Relaxed structures: amorphous SiO2/HfO2 with an oxide layer of 50% Be and 50% Sr

Each slab has the added oxide between SiO2 below and HfO2 above. Learned potentials melted, quenched and relaxed it. DFT then relaxed only its middle, for up to 12 steps.

A slab (Be4Hf24O104Si24Sr4), relaxed in r2SCAN:
160
Lattice="10.5 0 0 0 10.5 0 0 0 28" pbc="T T F"
O 0.076 7.246 5.061
O 2.615 6.814 5.237
O 3.907 4.44 5.642
O 7.717 6.801 5.591
O 5.443 2.107 5.728
O 1.752 9.341 5.703
O 6.523 4.466 5.779
Si 1.427 7.761 5.813
O 3.986 0.092 5.888
O 5.176 6.732 5.88
Si 9.23 7.217 5.991
Si 3.738 6.014 6.07
O 6.92 10.473 6.074
Si 5.208 3.607 6.205
O 9.103 8.836 6.176
Si 6.545 5.991 6.347
Si 5.449 0.635 6.407
Si 2.524 10.424 6.635
Si 8.323 10.082 6.844
O 1.488 1.186 6.861
O 9.348 0.839 7.046
O 9.539 5.99 7.035
O 10.342 3.313 7.075
O 1.266 7.563 7.43
Si 0.108 1.765 7.555
O 3.376 6.123 7.655
O 5.057 3.62 7.821
Si 10.142 4.735 7.855
O 5.37 0.556 8.027
O 6.45 5.825 7.997
O 2.964 9.984 8.154
O 7.96 9.428 8.271
Si 2.001 6.512 8.426
O 1.083 5.178 8.466
Si 5.653 4.68 8.885
Si 4.172 0.146 9.033
O 10.495 1.739 9.15
O 9.319 4.592 9.248
O 2.179 3.068 9.564
O 9.995 8.478 9.681
Si 8.378 8.875 9.74
O 1.999 7.242 9.848
O 4.098 1.584 9.875
O 6.762 4.103 9.935
O 4.362 4.564 9.947
O 4.52 9.572 10.202
Si 0.942 2.361 10.283
O 7.548 7.652 10.253
Si 3.593 3.091 10.414
Si 0.6 7.711 10.571
Si 9.793 4.845 10.783
O 8.198 10.158 10.759
O 10.467 6.289 11.112
O 1.261 1.076 11.209
O 0.224 3.53 11.194
Si 7.207 3.645 11.44
O 7.585 2.083 11.497
O 1.141 8.824 11.623
O 8.489 4.647 11.717
Sr 6.248 6.563 11.705
Si 4.63 9.657 11.836
Si 7.499 0.512 11.911
O 3.289 3.116 11.967
Si 1.623 10.282 12.1
O 5.929 0.125 12.231
O 3.22 10.343 12.417
O 6.161 4.102 12.548
O 4.764 8.232 12.513
O 8.406 0.304 13.262
O 0.72 0.091 13.431
Sr 1.398 3.214 13.492
Be 6.04 4.613 13.996
O 0.778 5.306 14.122
Si 9.723 0.425 14.185
O 6.433 6.129 14.196
O 1.594 8.055 14.525
Sr 3.999 7.274 14.669
O 9.935 1.915 14.767
Be 1.121 9.49 14.841
Sr 4.536 1.678 15.079
O 5.229 3.956 15.071
O 8.776 7.123 15.093
Hf 0.277 6.745 15.191
O 9.964 9.723 15.243
Si 7.183 7.031 15.366
O 6.207 8.35 15.472
O 2.159 10.362 15.614
O 2.364 2.564 15.776
Be 1.606 1.228 16.09
O 7.628 3.648 16.277
Hf 9.067 2.485 16.651
O 8.209 0.711 16.834
O 7.013 6.206 16.805
O 1.056 5.876 16.861
O 4.272 0.096 17.048
Hf 5.889 4.35 16.975
O 3.961 5.334 16.969
O 4.037 8.06 17.037
O 0.664 8.429 17.125
O 0.515 0.823 17.19
Hf 2.211 4.13 17.256
O 0.34 3.403 17.367
Hf 9.446 9.627 17.405
O 5.111 2.63 17.543
O 7.736 8.621 17.478
Hf 5.816 9.167 17.457
Hf 2.484 9.313 17.468
O 2.495 2.62 18.631
Hf 4.088 6.582 18.622
Hf 4.215 1.308 18.673
Hf 0.604 6.793 18.666
Hf 7.795 6.847 18.693
Hf 0.572 1.91 18.833
O 9.049 2.501 18.758
O 2.416 7.811 18.921
O 5.8 7.773 18.879
O 9.504 8.004 18.904
O 5.865 5.192 18.989
O 9.378 5.518 19.047
O 2.467 0.066 19.055
O 5.85 0.068 19.082
O 2.36 5.244 19.083
O 9.427 0.147 19.192
Be 8.322 1.289 19.3
O 0.678 6.437 20.743
O 4.161 6.437 20.744
O 7.671 6.431 20.741
O 0.675 1.19 20.762
O 4.165 1.189 20.762
O 7.672 1.185 20.76
O 7.673 3.903 20.946
O 0.676 9.162 20.945
O 4.171 9.162 20.945
O 7.673 9.158 20.938
O 0.673 3.908 20.955
O 4.173 3.908 20.955
Hf 2.423 5.025 21.233
Hf 5.924 5.019 21.229
Hf 9.423 5.019 21.229
Hf 2.423 10.281 21.242
Hf 5.923 10.275 21.237
Hf 9.425 10.275 21.238
Hf 0.673 2.438 22.349
Hf 4.173 2.438 22.349
Hf 7.673 2.436 22.345
Hf 0.675 7.685 22.329
Hf 4.171 7.686 22.33
Hf 7.673 7.684 22.325
O 2.422 1.143 22.725
O 5.923 1.14 22.715
O 9.423 1.138 22.717
O 2.422 6.392 22.708
O 5.921 6.391 22.695
O 9.424 6.388 22.697
O 2.423 3.587 22.768
O 5.926 3.584 22.767
O 9.419 3.583 22.767
O 2.423 8.835 22.761
O 5.925 8.831 22.756
O 9.422 8.828 22.755

A slab (Be4Hf24O104Si24Sr4), relaxed in r2SCAN:
160
Lattice="10.5 0 0 0 10.5 0 0 0 29" pbc="T T F"
O 3.287 2.171 5.546
O 3.533 9.895 5.49
O 1.272 0.677 5.579
O 3.229 7.18 5.84
O 9.991 2.781 5.933
Si 2.821 0.724 6.093
O 2.45 4.68 6.057
O 5.011 3.895 6.234
O 9.232 0.253 6.282
Si 0.002 1.269 6.34
O 7.404 2.807 6.389
Si 3.462 3.5 6.453
Si 3.416 8.642 6.521
Si 2.376 6.126 6.751
Si 8.826 3.444 6.861
O 0.836 6.633 6.913
O 8.62 5.064 6.96
Si 6.089 3.212 7.237
O 1.993 8.897 7.317
O 7.237 9.408 7.408
O 4.726 8.61 7.454
Si 8.752 9.887 7.582
O 3.221 0.674 7.699
O 6.768 6.92 7.653
Si 0.744 7.982 7.843
O 9.786 8.64 7.754
O 0.48 1.343 7.9
O 5.498 1.942 8.059
O 3.233 3.182 8.052
Si 7.53 5.58 8.076
Si 6.188 8.374 8.072
O 6.457 4.384 8.289
O 3.021 6.167 8.266
O 9.069 2.975 8.403
Si 3.953 1.817 8.601
O 8.807 0.345 8.901
Si 9.789 1.639 8.96
O 0.873 7.637 9.417
O 8.268 5.742 9.538
O 5.913 8.51 9.667
Si 3.22 5.95 9.836
O 1.847 5.046 10.025
O 3.752 1.955 10.18
Be 10.208 7.315 10.327
O 10.448 1.75 10.395
O 3.529 7.424 10.475
O 3.59 9.923 10.49
Si 4.582 8.716 10.647
O 4.293 5.083 10.728
Si 8.574 5.354 11.091
O 10.22 5.811 11.132
O 9.536 8.339 11.128
Si 1.137 5.038 11.449
O 8.433 3.782 11.484
Sr 1.511 9.152 11.49
Si 3.414 1.825 11.741
Si 0.438 2.095 11.87
Be 8.371 7.924 11.969
O 1.848 1.279 12.065
O 0.7 3.646 12.074
O 7.94 6.381 12.117
O 5.239 8.721 12.149
Si 3.79 4.896 12.302
O 3.476 3.299 12.41
O 2.273 5.651 12.415
O 4.479 0.957 12.582
O 7.058 1.759 12.576
Si 8.325 2.767 12.783
O 9.687 1.782 12.862
O 7.732 8.682 13.122
O 4.694 5.489 13.444
Si 5.762 1.317 13.472
Si 6.168 8.772 13.465
O 1.018 8.782 13.825
O 8.207 3.616 14.127
O 6.153 10.362 14.226
Be 4.41 6.779 14.28
O 5.443 2.466 14.537
O 5.631 7.721 14.525
Sr 8.456 6.646 14.689
O 2.986 7.024 14.785
Si 1.47 7.6 14.848
O 0.401 6.398 15.023
Be 7.219 10.444 15.495
Sr 10.323 10.232 15.606
Hf 6.858 3.271 15.651
O 7.966 9.161 15.914
O 7.598 1.366 16.013
O 7.155 5.213 16.165
O 1.408 8.424 16.323
Sr 2.058 5.201 16.772
O 6.148 3.045 17.523
O 0.813 3.09 17.495
O 1.127 0.156 17.696
O 3.509 3.355 17.711
O 9.014 6.991 17.713
O 3.635 0.116 17.776
O 3.414 7.117 17.809
O 9.037 0.068 17.852
O 8.618 3.542 17.936
Hf 7.848 8.773 17.898
Hf 2.466 8.905 17.925
Hf 7.611 5.433 18.093
Hf 7.571 1.645 18.246
Hf 2.246 1.833 18.158
O 6.481 10.237 18.239
O 6.45 7.379 18.322
O 0.772 5.364 18.933
Hf 4.844 3.479 19.202
Hf 10.256 3.547 19.177
O 6.036 5.126 19.237
Hf 4.706 6.815 19.286
O 0.971 8.618 19.277
Hf 10.34 0.046 19.355
Hf 4.884 0.154 19.361
Hf 10.23 6.951 19.387
O 0.929 1.818 19.694
O 6.112 1.806 19.656
O 3.904 8.798 19.736
O 8.918 1.712 19.793
O 3.582 1.758 19.795
O 3.642 5.182 19.834
O 8.868 5.333 19.817
O 8.886 8.775 19.758
O 4.814 0.007 21.444
O 4.814 3.504 21.444
O 4.816 7.006 21.44
O 10.067 3.499 21.46
O 10.067 7.001 21.461
O 10.065 10.497 21.458
O 2.287 0.001 21.639
O 2.289 3.504 21.642
O 7.541 3.507 21.649
O 2.286 7.004 21.638
O 7.543 7.009 21.649
O 7.539 0.01 21.651
Hf 3.406 1.754 21.925
Hf 8.657 1.757 21.945
Hf 3.405 5.256 21.925
Hf 8.658 5.257 21.945
Hf 3.405 8.754 21.922
Hf 8.657 8.76 21.943
Hf 0.825 0 23.038
Hf 6.066 0.009 23.032
Hf 0.826 3.501 23.039
Hf 6.067 3.508 23.032
Hf 0.825 7.002 23.039
Hf 6.067 7.009 23.029
O 4.776 1.76 23.401
O 10.034 1.751 23.413
O 10.03 5.249 23.418
O 4.774 5.261 23.399
O 4.774 8.758 23.396
O 10.03 8.757 23.417
O 1.976 1.75 23.457
O 7.217 1.76 23.467
O 1.973 5.255 23.457
O 7.214 5.259 23.462
O 1.974 8.749 23.457
O 7.214 8.76 23.463

A slab (Be4Hf24O104Si24Sr4), relaxed in r2SCAN:
160
Lattice="10.5 0 0 0 10.5 0 0 0 28" pbc="T T F"
O 6.418 1.572 5.144
O 4.098 6.416 5.145
O 6.151 4.342 5.17
O 1.29 6.825 5.189
O 8.534 3.008 5.317
O 9.166 7.465 5.289
O 7.341 9.453 5.451
O 0.769 2.7 5.716
Si 6.956 3.012 5.713
O 6.619 6.899 5.721
O 4.811 10.078 5.709
O 10.021 4.987 5.779
Si 5.498 5.743 5.777
Si 6.309 0.128 5.903
Si 10.364 6.546 5.919
Si 2.75 7.057 5.884
Si 7.791 7.989 6.004
Si 9.867 3.431 6.124
O 2.774 8.665 6.115
O 2.642 0.963 6.174
Si 3.431 10.082 6.538
Si 2.055 2.389 6.672
O 3.116 3.634 6.692
O 6.863 2.955 7.346
O 5.06 5.32 7.284
O 2.64 6.227 7.278
O 6.517 0.387 7.488
O 10.346 6.828 7.53
Si 3.524 4.917 7.637
O 8.091 8.083 7.611
O 9.66 3.035 7.699
O 3.594 10.123 8.144
O 1.585 2.335 8.23
Si 6.589 1.735 8.374
Si 9.029 7.041 8.45
O 8.13 5.674 8.624
Si 0.211 2.87 8.934
O 5.242 1.903 9.204
O 3.497 4.606 9.195
O 1.477 9.275 9.278
O 7.826 1.654 9.422
Si 3.036 9.726 9.599
O 9.479 10.048 9.577
O 0.27 4.306 9.722
O 9.754 7.594 9.78
Si 0.085 8.98 10.014
O 10.266 1.877 10.145
Si 7.367 5.554 10.059
Si 8.953 0.912 10.249
O 6.067 4.646 10.161
O 3.708 8.278 10.168
Be 4.25 1.731 10.368
Si 4.44 4.429 10.505
O 3.293 0.448 10.598
O 7.103 7.053 10.696
O 6.496 9.775 10.812
Be 6.203 8.332 10.892
O 4.096 3.063 11.22
Si 10.303 4.846 11.167
O 8.626 5.211 11.159
O 4.041 5.782 11.39
O 0.762 6.097 11.535
Si 3.729 7.363 11.512
O 0.545 8.963 11.602
O 8.548 0.57 11.796
Be 8.112 6.656 12.068
O 5.134 7.969 12.203
Si 6.991 10.497 12.171
O 0.028 3.789 12.357
Si 0.678 7.492 12.399
O 9.38 7.378 12.514
O 2.483 7.558 12.514
O 6.219 1.152 12.902
O 7.042 6.537 13.283
O 7.106 9.211 13.265
Sr 0.943 0.366 13.37
Si 6.178 7.915 13.519
Si 10.167 3.623 13.953
Be 9.521 7.671 13.984
O 0.61 7.655 14.059
O 9.973 2.049 14.212
O 8.75 4.434 14.191
Sr 7.392 2.374 14.49
Sr 2.608 5.898 14.645
O 0.76 4.329 14.907
O 5.375 7.766 14.9
O 8.62 7.62 15.139
Hf 7.742 5.837 15.243
O 6.175 4.549 15.385
O 1.115 10.32 15.658
Sr 0.119 8.023 16.537
O 9.191 5.547 16.736
O 1.514 5.961 16.795
O 4.163 5.987 16.846
O 6.705 2.273 16.862
O 1.527 2.632 16.872
O 9.437 2.637 16.903
O 4.098 9.644 16.919
O 9.272 10.035 16.88
Hf 0.259 0.961 16.961
O 4.243 2.485 17.038
Hf 5.256 7.855 16.955
Hf 0.362 4.288 17.094
Hf 5.449 4.146 17.193
O 6.823 6.556 17.178
O 6.574 9.36 17.385
Hf 5.509 0.719 17.498
O 1.698 0.66 18.435
Hf 8.152 2.53 18.448
Hf 2.788 6.076 18.412
O 1.778 7.933 18.441
Hf 2.796 2.576 18.462
O 6.967 4.262 18.522
Hf 8.25 5.921 18.494
Hf 2.876 9.537 18.54
Hf 8.25 9.722 18.483
O 1.689 4.331 18.714
O 9.081 7.81 18.818
O 6.954 0.85 18.884
O 4.197 4.328 18.913
O 9.52 4.316 18.947
O 4.349 7.792 18.872
O 4.214 0.815 19.009
O 9.517 0.908 18.971
O 3.067 2.574 20.607
O 8.317 2.574 20.609
O 3.067 6.076 20.607
O 8.317 6.075 20.609
O 3.068 9.574 20.606
O 8.317 9.572 20.608
O 0.344 2.571 20.809
O 5.596 2.573 20.805
O 0.345 6.071 20.807
O 5.596 6.072 20.803
O 0.346 9.572 20.806
O 5.595 9.574 20.803
Hf 4.484 0.825 21.091
Hf 9.734 0.82 21.094
Hf 4.484 4.324 21.09
Hf 9.733 4.321 21.095
Hf 4.483 7.823 21.089
Hf 9.733 7.821 21.094
Hf 1.82 2.571 22.194
Hf 7.07 2.572 22.194
Hf 1.821 6.07 22.194
Hf 7.07 6.072 22.194
Hf 1.822 9.57 22.193
Hf 7.069 9.572 22.193
O 0.675 0.82 22.619
O 3.117 0.823 22.563
O 5.925 0.824 22.616
O 8.366 0.822 22.566
O 0.675 4.321 22.622
O 3.116 4.323 22.562
O 5.925 4.324 22.617
O 8.366 4.324 22.568
O 0.677 7.821 22.619
O 3.117 7.823 22.565
O 5.925 7.824 22.615
O 8.366 7.823 22.568

A slab (Be4Hf24O104Si24Sr4), relaxed in r2SCAN:
160
Lattice="10.5 0 0 0 10.5 0 0 0 28" pbc="T T F"
O 5.259 4.156 5.142
O 2.559 4.74 5.073
O 4.433 6.752 5.086
O 10.474 4.151 5.41
Si 4.066 5.213 5.52
O 2.59 8.597 5.519
O 5.955 1.586 5.627
O 5.133 9.379 5.582
O 7.864 3.404 5.82
O 10.284 9.016 5.797
Si 4.122 8.143 5.925
Si 6.244 3.152 6.007
Si 1.242 4.993 6.024
O 0.971 6.608 6.056
O 7.634 10.082 6.083
Si 6.064 0.06 6.241
Si 1.165 8.214 6.227
Si 9.262 3.897 6.484
Si 8.955 9.348 6.723
O 3.843 5.244 7.119
O 9.126 5.378 7.126
O 8.441 7.936 7.297
O 4.256 7.725 7.524
O 5.896 3.523 7.553
O 1.379 4.453 7.576
O 5.434 0.229 7.74
O 9.848 2.943 7.699
O 1.408 8.662 7.76
O 6.817 6.023 7.9
O 9.446 10.3 7.937
Si 8.358 6.497 7.976
Si 3.867 6.323 8.313
Si 6.134 4.733 8.614
Si 0.545 3.571 8.673
O 2.432 6.571 9.001
Si 5.647 0.906 9.226
O 7.305 1.038 9.223
Si 1.684 8.015 9.195
Si 8.64 0.091 9.313
O 4.552 2.167 9.304
O 4.893 5.536 9.316
O 1.759 2.737 9.426
O 7.237 4.057 9.616
O 8.679 6.566 9.563
O 0.248 7.879 9.849
O 8.233 9.109 9.835
O 10.062 4.136 9.952
Si 3.23 2.585 10.203
O 2.616 8.834 10.227
O 9.79 0.665 10.292
Si 9.218 7.909 10.32
O 5.327 0.152 10.638
Si 8.503 3.954 10.62
O 3.464 4.057 10.87
O 3.139 1.403 11.322
O 8.607 2.559 11.429
O 3.457 6.753 11.614
Si 2.88 8.274 11.744
Si 9.459 1.203 11.797
O 8.138 4.984 11.844
Si 4.344 0.431 11.941
O 9.274 8.003 11.898
Si 3.847 5.209 12.003
O 5.441 5.427 12.306
O 3.861 9.409 12.403
O 8.492 0.081 12.515
O 1.548 8.196 12.624
O 0.203 1.568 12.711
Sr 0.639 3.875 12.752
Si 6.861 4.88 12.906
Si 8.726 9.033 13.059
O 2.964 4.649 13.228
O 4.876 1.1 13.292
O 6.509 3.336 13.253
O 7.449 8.249 13.598
Be 5.328 2.436 14.146
O 7.284 5.681 14.243
O 9.892 9.142 14.177
Be 7.509 2.781 14.323
O 8.976 3.189 14.442
Hf 0.999 7.711 14.436
O 9.816 6.414 14.461
Be 8.129 7.048 14.502
O 2.638 6.651 14.762
O 4.056 2.998 14.989
Sr 5.398 7.461 14.998
Sr 10.209 0.861 15.12
O 6.531 2.08 15.26
O 0.962 4.256 15.371
Hf 3.051 4.681 15.36
Sr 3.657 0.669 15.643
Hf 9.548 4.726 15.585
O 1.669 9.218 15.657
O 7.67 7.59 15.932
O 4.651 5.582 16.319
O 1.566 1.239 16.74
O 8.539 0.938 16.896
O 8.323 3.691 17.224
O 9.357 5.999 17.166
O 5.514 0.442 17.254
Hf 6.887 2.122 17.253
O 1.687 6.973 17.313
Hf 1.531 8.875 17.567
O 2.857 3.936 17.661
Hf 8.181 7.661 17.728
O 5.609 7.764 17.705
O 9.934 8.971 17.883
O 5.543 3.617 18.071
Hf 5.3 5.76 18.178
O 3.313 9.418 18.23
Be 4.126 3.106 18.309
Hf 1.627 2.198 18.377
O 0.413 3.872 18.541
Hf 1.776 5.511 18.643
Hf 5.307 9.576 18.611
Hf 8.882 0.132 18.652
Hf 9.098 4.791 18.744
O 7.395 9.213 18.792
O 7.317 6.12 18.925
O 3.523 1.881 19.038
O 0.092 1.152 19.165
O 7.289 1.393 19.157
O 3.626 6.234 19.151
O 0.013 6.32 19.266
O 1.861 5.179 20.783
O 5.363 5.18 20.783
O 8.864 5.179 20.782
O 1.863 10.428 20.784
O 5.361 10.429 20.784
O 8.865 10.428 20.785
O 1.863 2.454 20.977
O 5.363 2.454 20.979
O 8.86 2.455 20.976
O 1.862 7.706 20.975
O 5.363 7.706 20.978
O 8.862 7.705 20.976
Hf 0.111 1.339 21.266
Hf 3.612 1.339 21.267
Hf 7.111 1.34 21.268
Hf 0.111 6.59 21.265
Hf 3.612 6.59 21.265
Hf 7.112 6.59 21.266
Hf 1.863 3.925 22.366
Hf 5.363 3.926 22.366
Hf 8.862 3.926 22.366
Hf 1.863 9.175 22.367
Hf 5.363 9.176 22.368
Hf 8.864 9.175 22.368
O 0.111 5.22 22.739
O 3.611 5.22 22.739
O 7.114 5.219 22.739
O 0.113 10.47 22.742
O 3.612 10.469 22.742
O 7.112 10.468 22.741
O 0.112 2.778 22.789
O 3.612 2.779 22.792
O 7.112 2.778 22.794
O 0.113 8.027 22.791
O 3.611 8.028 22.791
O 7.113 8.027 22.793

A slab (Be4Hf24O104Si24Sr4), relaxed in r2SCAN:
160
Lattice="10.5 0 0 0 10.5 0 0 0 28" pbc="T T F"
O 8.712 0.802 5.121
O 0.924 1.578 5.235
O 3.571 0.845 5.288
O 3.072 6.178 5.276
O 9.361 3.34 5.363
O 2.744 3.464 5.376
O 6.132 10.405 5.519
O 8.337 8.736 5.562
Si 9.87 1.815 5.7
O 0.664 5.128 5.684
O 4.128 8.732 5.746
Si 2.43 1.911 5.804
O 8.807 6.131 5.772
Si 2.249 4.91 5.925
Si 7.721 10.218 5.864
Si 4.583 10.281 6.045
Si 9.651 4.77 6.106
Si 3.612 7.319 6.333
Si 8.448 7.494 6.602
O 4.711 6.505 7.211
O 9.931 1.533 7.304
O 7.008 7.413 7.296
O 2.352 7.602 7.342
O 2.51 1.845 7.432
O 2.392 4.998 7.55
O 7.852 10.403 7.477
O 4.439 0.126 7.648
O 9.295 4.494 7.679
O 9.434 7.773 7.88
O 7.606 2.42 7.973
O 6.715 4.896 8.061
Si 6.062 6.389 8.071
Si 8.604 1.15 8.158
Si 7.96 3.932 8.431
Si 2.115 6.365 8.381
Si 3.667 1.329 8.45
O 4.771 2.489 8.826
O 0.702 6.337 9.041
Si 9.917 7.239 9.301
O 3.215 6.605 9.527
O 5.946 6.896 9.602
O 9.024 0.881 9.697
O 2.963 0.678 9.77
O 8.353 3.751 10.008
O 8.999 6.145 10.063
Si 4.38 3.297 10.307
O 10.24 8.455 10.299
O 2.891 3.951 10.41
O 5.413 4.553 10.619
Si 9.393 4.723 10.791
O 6.753 1.215 10.9
O 0.403 4.219 10.905
Si 5.606 6.141 10.975
Si 2.944 7.204 10.994
O 2.536 8.746 10.958
Si 3.112 10.279 11.145
Si 8.275 0.791 11.164
Be 5.364 0.948 11.35
O 4.614 2.319 11.568
Si 1.865 4.54 11.57
O 8.347 9.697 11.632
O 4.639 10.166 11.554
O 1.866 6.221 11.695
O 4.349 6.83 11.757
Si 9.653 8.755 11.767
O 6.744 6.226 12.076
O 2.201 0.477 12.329
O 8.836 4.818 12.308
O 8.746 1.608 12.449
O 9.145 7.404 12.462
Sr 6.884 3.179 12.57
Si 8.162 6.217 12.847
O 0.172 9.425 12.806
O 2.282 4.097 13.033
Si 1.416 10.168 13.562
Sr 3.655 6.006 14.246
O 2.52 9.17 14.165
Sr 3.134 2.24 14.258
O 7.963 6.046 14.384
Sr 8.429 10.19 14.378
O 0.836 0.756 14.605
O 5.705 1.34 14.676
O 5.391 4.112 14.683
O 4.833 8.047 14.918
Be 3.793 9.138 15.024
Be 5.904 2.757 15.158
O 9.69 7.994 15.186
Be 8.967 6.68 15.304
O 1.639 2.831 16.425
O 4.031 9.953 16.396
O 6.81 2.765 16.461
O 1.478 6.173 16.478
O 6.714 9.668 16.471
O 9.331 10.224 16.52
O 4.303 2.653 16.588
O 9.608 2.762 16.588
O 9.421 5.927 16.59
O 4.201 6.053 16.594
O 6.714 6.236 16.64
O 1.363 9.641 16.713
Hf 5.587 0.888 16.81
Hf 0.399 1.027 16.776
Hf 0.355 7.921 16.811
Hf 5.597 7.913 16.791
Hf 5.608 4.516 16.912
Hf 0.377 4.411 16.996
Hf 2.99 2.706 18.104
Hf 8.244 2.698 18.093
Hf 2.911 6.198 18.128
Hf 2.876 9.713 18.125
Hf 8.188 9.776 18.093
Hf 8.136 6.222 18.162
O 1.832 1.022 18.264
O 7.065 0.988 18.263
O 7.126 8.005 18.328
O 1.825 4.45 18.405
O 7.103 4.44 18.352
O 1.875 7.897 18.387
O 4.378 8.025 18.441
O 9.63 7.998 18.434
O 4.364 0.909 18.537
O 9.644 1.041 18.596
O 4.376 4.426 18.567
O 9.643 4.439 18.607
O 3.239 2.712 20.221
O 8.494 2.73 20.221
O 3.245 6.201 20.227
O 8.497 6.229 20.219
O 3.239 9.724 20.23
O 8.491 9.719 20.229
O 0.516 2.723 20.423
O 5.768 2.721 20.409
O 0.524 6.224 20.419
O 5.77 6.217 20.41
O 0.517 9.72 20.435
O 5.763 9.722 20.424
Hf 4.647 0.972 20.711
Hf 9.905 0.973 20.713
Hf 4.648 4.467 20.705
Hf 9.904 4.476 20.706
Hf 4.656 7.966 20.708
Hf 9.904 7.97 20.718
Hf 1.988 2.719 21.81
Hf 7.232 2.725 21.801
Hf 1.987 6.215 21.812
Hf 7.238 6.22 21.801
Hf 1.989 9.719 21.819
Hf 7.236 9.722 21.809
O 0.837 0.973 22.243
O 3.278 0.972 22.187
O 6.085 0.978 22.234
O 8.524 0.979 22.175
O 0.835 4.473 22.239
O 3.278 4.458 22.181
O 6.083 4.472 22.23
O 8.525 4.479 22.172
O 0.839 7.965 22.249
O 3.28 7.962 22.175
O 6.089 7.968 22.233
O 8.527 7.971 22.185

A slab (Be4Hf24O104Si24Sr4), relaxed in r2SCAN:
160
Lattice="10.5 0 0 0 10.5 0 0 0 29" pbc="T T F"
O 4.519 5.859 5.473
O 6.736 7.377 5.612
O 4.384 8.617 5.575
O 4.951 3.143 5.808
O 5.227 0.574 6.01
O 8.844 5.83 5.95
Si 5.155 7.275 5.996
O 8.979 3.137 6.149
O 2.621 10.382 6.262
O 0.638 4.596 6.407
Si 4.517 4.554 6.464
Si 8.043 7.101 6.547
Si 4.161 9.939 6.481
O 9.036 8.365 6.609
O 8.569 0.456 6.655
O 1.422 2.11 6.717
Si 9.541 4.578 6.666
Si 5.426 1.963 6.825
Si 8.461 1.982 7.171
O 3.075 4.313 7.157
Si 1.598 0.597 7.298
Si 1.624 3.633 7.271
O 6.899 2.22 7.39
Si 9.264 9.726 7.445
O 0.322 10.137 7.49
O 5.689 4.797 7.571
O 5.017 7.252 7.622
O 7.51 6.721 8.044
O 4.37 9.854 8.121
O 4.508 1.939 8.178
O 9.303 4.631 8.299
Si 6.006 6.187 8.343
O 9.339 2.092 8.552
O 2.257 0.732 8.776
O 1.1 3.578 8.824
O 8.564 9.489 8.913
Si 3.866 0.668 8.962
Si 10.008 3.449 9.184
O 5.569 5.899 9.856
Si 8.937 8.572 10.257
O 9.088 6.904 10.368
O 4.033 0.874 10.599
O 9.958 4.243 10.642
O 1.13 6.791 10.661
O 10.407 9.099 10.701
O 5.615 3.357 10.879
Si 10.24 5.902 10.987
Be 5.58 1.874 11.064
Si 5.355 4.91 11.137
O 2.416 9.391 11.236
Si 1.185 8.331 11.335
O 7.774 8.961 11.281
O 6.647 0.918 11.431
O 1.374 1.467 11.439
Si 2.605 0.511 11.605
O 3.832 4.988 11.801
O 6.305 5.662 12.219
Si 7.502 10.312 12.192
O 10.318 5.704 12.605
Sr 10.036 2.34 12.744
O 8.902 0.265 12.817
O 0.969 8.014 12.928
O 3.156 0.701 13.153
Si 3.451 4.789 13.353
O 6.684 9.597 13.442
Si 0.784 6.529 13.69
Si 6.381 5.481 13.824
O 2.22 5.747 13.78
O 3.043 3.287 13.855
O 7.395 4.289 14.072
Si 2.686 1.744 14.324
O 4.786 5.097 14.272
Sr 9.222 8.746 14.358
O 6.745 6.844 14.625
O 1.104 1.746 14.738
O 6.308 1.255 14.942
Si 6.28 10.164 14.888
O 0.028 6.838 15.017
O 9.057 2.465 15.053
Be 7.754 3.286 15.1
O 4.895 9.46 15.38
O 3.498 1.429 15.689
O 7.4 9.576 16.003
Be 6.242 1.846 16.312
Hf 10.291 1.851 16.356
O 6.856 3.251 16.403
O 9.977 10.27 16.437
Hf 6.316 7.491 16.476
Sr 4.122 4.066 16.589
Hf 3.955 10.399 16.959
Be 8.443 10.185 17.09
O 5.271 6.058 17.158
O 8.021 7.116 17.371
O 5.412 1.193 17.467
O 9.61 3.612 17.468
O 1.523 2.48 17.701
O 5.125 8.766 17.724
O 2.023 10.48 17.748
O 8.458 1.301 17.788
O 1.579 7.847 17.779
Hf 0.359 9.345 18.109
Hf 7.645 3.558 18.255
O 8.751 9.357 18.497
O 5.554 3.502 18.586
Hf 0.664 4.089 18.654
O 2.442 5.144 18.717
O 7.644 5.238 19.239
O 10.377 5.814 19.207
Hf 8.624 6.992 19.233
O 3.929 0.157 19.295
Hf 1.933 1.323 19.415
Hf 1.742 6.885 19.441
Hf 5.311 1.756 19.504
Sr 5.112 5.594 19.531
O 0.167 0.294 19.559
Hf 5.252 9.045 19.618
Hf 8.553 0.584 19.686
O 6.607 0.034 19.796
O 7.354 2.428 19.976
O 3.593 7.824 20.039
O 6.876 7.842 20.037
O 0.074 8.123 19.961
O 3.487 2.57 20.068
O 0.355 2.801 20.075
O 1.815 1.376 21.702
O 5.308 1.374 21.703
O 8.802 1.373 21.704
O 1.812 6.632 21.677
O 5.305 6.627 21.681
O 8.804 6.629 21.678
O 1.812 3.902 21.887
O 5.307 3.9 21.898
O 8.808 3.899 21.893
O 1.814 9.159 21.875
O 5.317 9.157 21.878
O 8.812 9.157 21.876
Hf 0.06 2.788 22.185
Hf 3.559 2.784 22.189
Hf 7.057 2.786 22.191
Hf 0.063 8.042 22.156
Hf 3.564 8.04 22.157
Hf 7.062 8.039 22.16
Hf 1.815 0.118 23.28
Hf 5.315 0.118 23.282
Hf 8.812 0.118 23.281
Hf 1.811 5.38 23.266
Hf 5.308 5.38 23.273
Hf 8.809 5.38 23.268
O 0.059 6.672 23.628
O 3.557 6.672 23.635
O 7.057 6.672 23.636
O 0.062 1.413 23.655
O 3.561 1.412 23.664
O 7.057 1.414 23.665
O 0.062 4.232 23.702
O 3.556 4.23 23.71
O 7.06 4.233 23.708
O 0.064 9.47 23.694
O 3.566 9.468 23.694
O 7.066 9.469 23.699
